Relaxed structures from a DFT study of these cases:
- pentanenitrile adsorbed on methylated amorphous SiO2 (a model of SiOCH), with 2.8 Si-CH3 and 1.4 OH per nm²
- the reaction O-H* + BuCN → O-(BuCN·H)* (BuCN = pentanenitrile) on methylated amorphous SiO2 (a model of SiOCH), with 2.8 Si-CH3 and 1.4 OH per nm²

They can include metastable forms and reference structures, such as a clean host or a free molecule. Learned potentials proposed many of the starting structures, and made any amorphous part.

A slab (C9H29NO56Si29), relaxed in r2SCAN+rVV10 with the first 34 atoms held:
124
Lattice="12.0481 0 0 -0.1842 12.0409 0 0 0 32.5" pbc="T T F"
H 6.495 8.504 6
H 1.397 2.37 6.221
H 5.891 4.253 6.189
H 11.44 11.547 6.236
O 0.269 11.591 6.618
O 0.771 2.226 6.933
O 8.161 3.645 7.092
H 10.633 4.226 7.212
Si 6.606 3.958 7.436
Si 6.571 8.685 7.449
Si 0.771 0.764 7.654
O 7.192 10.182 7.744
H 2.94 4.14 7.884
Si 9.444 3.98 8.027
O 5.941 2.668 8.148
O 7.549 7.546 8.092
O 5.076 8.57 8.086
O 2.237 0.405 8.21
O 6.488 5.182 8.481
O 9.145 0.083 8.704
O 11.695 0.874 8.784
O 9.067 5.368 8.81
O 3.884 10.753 8.875
O 9.703 2.679 8.951
Si 7.654 6.183 8.968
Si 7.948 10.878 9.001
Si 3.326 0.06 9.347
Si 10.2 1.178 9.301
Si 4.285 9.267 9.312
O 8.806 9.659 9.647
O 2.968 8.441 9.835
O 6.863 11.426 10.101
O 5.329 9.28 10.562
O 2.308 11.819 10.685
Si 3.014 4.296 9.329
O 3.018 5.89 9.468
O 4.474 1.162 9.664
Si 5.367 2.515 9.668
O 4.378 3.74 9.993
O 1.795 3.593 10.142
O 7.305 6.462 10.517
Si 2.852 7.022 10.577
O 6.543 2.64 10.797
O 10.324 1.084 10.905
Si 9.201 9.484 11.216
O 1.407 6.781 11.278
O 10.678 10.026 11.497
O 11.726 3.248 11.552
O 4.133 7.035 11.586
Si 1.295 3.307 11.656
O 9.014 7.97 11.72
Si 7.091 11.473 11.714
Si 10.468 2.316 11.947
O 9.047 3.152 11.89
Si 4.968 8.405 11.92
Si 7.576 2.422 12.031
Si 7.67 7.094 11.953
Si 2.003 0.283 12.132
O 7.926 0.857 12.051
O 8.174 10.357 12.098
O 1.966 1.923 12.215
O 0.317 11.82 12.343
O 6.406 7.969 12.518
O 1.698 4.563 12.635
Si 1.164 6.115 12.743
O 5.862 11.28 12.745
Si 11.43 10.599 12.807
O 3.985 9.256 12.872
O 7.985 5.969 13.043
O 0.267 9.345 13.308
O 2.748 11.62 13.256
O 10.771 1.798 13.434
O 11.711 6.104 13.352
O 7.036 2.777 13.519
H 9.22 3.907 13.748
O 1.94 7.162 13.728
O 10.408 11.24 13.905
Si 3.354 10.28 13.965
Si 1.144 8.466 14.354
Si 5.958 11.268 14.411
Si 10.291 0.694 14.531
H 2.603 2.59 14.511
O 9.146 4.287 14.634
Si 8.51 5.793 14.577
H 7.053 9.147 14.706
H 8.273 10.411 14.743
O 8.729 1.015 14.778
O 6.185 0.76 14.92
Si 7.356 1.886 14.889
Si 11.31 6.464 14.93
O 9.73 6.825 14.921
O 2.281 9.477 14.879
H 2.868 4.895 14.96
O 4.526 10.732 14.954
H 4.097 1.87 15.092
C 7.266 10.157 15.059
H 4.552 4.514 15.161
C 3.115 2.233 15.41
O 0.09 7.816 15.393
H 6.251 5.599 15.508
H 11.493 4.12 15.675
C 3.622 4.673 15.721
C 7.166 6.12 15.779
H 6.953 7.191 15.795
O 11.014 0.884 15.946
C 2.345 1.116 15.908
H 11.9 0.522 16.12
C 11.799 5.094 16.055
H 4 6.769 16.126
H 0.835 5.108 16.182
H 7.226 10.156 16.151
N 1.674 0.262 16.299
C 3.235 3.38 16.426
C 7.222 2.801 16.473
H 6.374 3.486 16.474
H 8.126 3.358 16.707
C 3.755 5.854 16.668
H 7.449 5.826 16.791
H 2.28 3.512 16.941
H 11.355 5.228 17.044
H 3.97 3.117 17.193
H 2.819 6.03 17.205
H 7.053 2.06 17.258
H 4.536 5.686 17.413
